Relaxed structures: I41/amd Sn(110) on Fm-3m Fe3Si(100)

5 cells of Sn(110) on 4 of Fe3Si(100), with [1-10] along [011]; the film is strained by −0.4% and −3.9% in the plane and +2.1% along its normal. The learned potential PET-MAD placed the film on the substrate, for up to three pairs of terminations. DFT then relaxed up to 6 Å on each side of the interface, with the rest of the substrate held and the rest of the film rigid, and the same atoms of each slab alone.

The interface (Fe60Si20Sn30), relaxed in r2SCAN+rVV10:
110
Lattice="-7.9316 0 0 -3.9658 -7.9316 0 0 0 38.4" pbc="T T F"
Fe -9.915 -5.949 6.561
Fe -5.949 -5.949 6.561
Si -7.932 -3.966 6.561
Si -3.966 -3.966 6.561
Fe -5.949 -1.983 6.561
Fe -1.983 -1.983 6.561
Si -3.966 0 6.561
Si 0 0 6.561
Fe -7.932 -5.949 7.963
Fe -3.966 -5.949 7.963
Fe -5.949 -3.966 7.963
Fe -1.983 -3.966 7.963
Fe -7.932 -1.983 7.963
Fe -3.966 -1.983 7.963
Fe -5.949 0 7.963
Fe -1.983 0 7.963
Si -9.915 -5.949 9.365
Si -5.949 -5.949 9.365
Fe -7.932 -3.966 9.365
Fe -3.966 -3.966 9.365
Si -5.949 -1.983 9.365
Si -1.983 -1.983 9.365
Fe -3.966 0 9.365
Fe 0 0 9.365
Fe -7.932 -5.949 10.767
Fe -3.966 -5.949 10.767
Fe -5.949 -3.966 10.767
Fe -1.983 -3.966 10.767
Fe -7.932 -1.983 10.767
Fe -3.966 -1.983 10.767
Fe -5.949 0 10.767
Fe -1.983 0 10.767
Fe -9.915 -5.949 12.169
Fe -5.949 -5.949 12.169
Si -7.932 -3.966 12.169
Si -3.966 -3.966 12.169
Fe -5.949 -1.983 12.169
Fe -1.983 -1.983 12.169
Si -3.966 0 12.169
Si 0 0 12.169
Fe -7.932 -5.949 13.572
Fe -3.966 -5.949 13.572
Fe -5.949 -3.966 13.572
Fe -1.983 -3.966 13.572
Fe -7.932 -1.983 13.572
Fe -3.966 -1.983 13.572
Fe -5.949 0 13.572
Fe -1.983 0 13.572
Fe -7.938 -7.93 14.975
Si -9.916 -5.947 14.963
Si -5.949 -5.943 14.974
Fe -7.938 -3.961 14.977
Fe -3.965 -3.97 14.978
Si -5.948 -1.977 14.97
Si -1.982 -1.991 14.973
Fe -7.923 0 14.968
Fe -9.924 -7.923 16.41
Fe -5.933 -7.928 16.358
Fe -3.938 -5.969 16.397
Fe -7.963 -5.943 16.38
Fe -5.952 -3.956 16.377
Fe -1.989 -3.972 16.399
Fe -7.918 -1.967 16.39
Fe -3.977 -1.983 16.38
Si -7.917 -7.927 17.713
Fe -5.948 -5.973 17.706
Si -7.935 -3.98 17.727
Si -3.984 -3.958 17.728
Fe -1.976 -1.927 17.736
Fe -5.955 -1.98 17.808
Si -7.926 -0.014 17.805
Fe -9.919 -5.956 17.856
Fe -5.958 -4.047 19.247
Fe -2.013 -3.827 19.216
Fe -7.821 -5.926 19.283
Fe -4.098 -5.848 19.297
Fe -7.984 -2.15 19.306
Fe -3.905 -2.006 19.294
Fe -6.096 -7.896 19.378
Fe -5.693 -0.045 19.367
Sn -9.839 -5.691 21.011
Sn -7.862 -0.031 21.038
Sn -5.839 -2.282 21.157
Sn -2.081 -2.188 21.248
Sn -6.054 -5.704 21.279
Sn -4.04 -4.639 23.323
Sn -8.082 -6.203 23.421
Sn -7.938 -3.033 23.408
Sn -3.989 -1.413 23.422
Sn -3.912 -7.726 23.894
Sn -6.186 -7.429 25.616
Sn -10.123 -5.802 25.591
Sn -6.101 -4.35 25.555
Sn -2.178 -2.682 25.559
Sn -6.079 -1.28 25.647
Sn -4.233 -6.416 27.658
Sn -8.199 -4.83 27.658
Sn -4.233 -3.244 27.658
Sn -8.199 -1.657 27.658
Sn -4.233 -0.071 27.658
Sn -10.181 -7.222 29.81
Sn -6.215 -5.636 29.81
Sn -2.249 -4.049 29.81
Sn -6.215 -2.463 29.81
Sn -2.249 -0.876 29.81
Sn -8.2 -6.424 31.864
Sn -4.234 -4.838 31.864
Sn -8.2 -3.251 31.864
Sn -4.234 -1.665 31.864
Sn -0.268 -0.079 31.864

The strained slab of I41/amd Sn(110) alone (Sn30), relaxed in r2SCAN+rVV10:
30
Lattice="-7.9316 0 0 -3.9658 -7.9316 0 0 0 24" pbc="T T F"
Sn -9.741 -7.892 6.771
Sn -5.773 -6.307 6.772
Sn -9.738 -4.72 6.771
Sn -5.773 -3.133 6.771
Sn -1.807 -1.547 6.772
Sn -7.964 -6.452 8.749
Sn -3.997 -4.865 8.748
Sn -7.963 -3.279 8.749
Sn -3.998 -1.693 8.749
Sn -7.964 -0.106 8.75
Sn -6.026 -7.77 10.982
Sn -9.992 -6.184 10.982
Sn -6.026 -4.598 10.982
Sn -2.061 -3.011 10.982
Sn -6.026 -1.425 10.982
Sn -4.189 -6.529 13.023
Sn -8.155 -4.943 13.023
Sn -4.189 -3.356 13.023
Sn -8.155 -1.77 13.023
Sn -4.189 -0.184 13.023
Sn -10.137 -7.334 15.175
Sn -6.171 -5.748 15.175
Sn -2.206 -4.162 15.175
Sn -6.171 -2.575 15.175
Sn -2.206 -0.989 15.175
Sn -8.156 -6.536 17.228
Sn -4.19 -4.95 17.228
Sn -8.156 -3.364 17.228
Sn -4.19 -1.777 17.228
Sn -0.224 -0.191 17.228
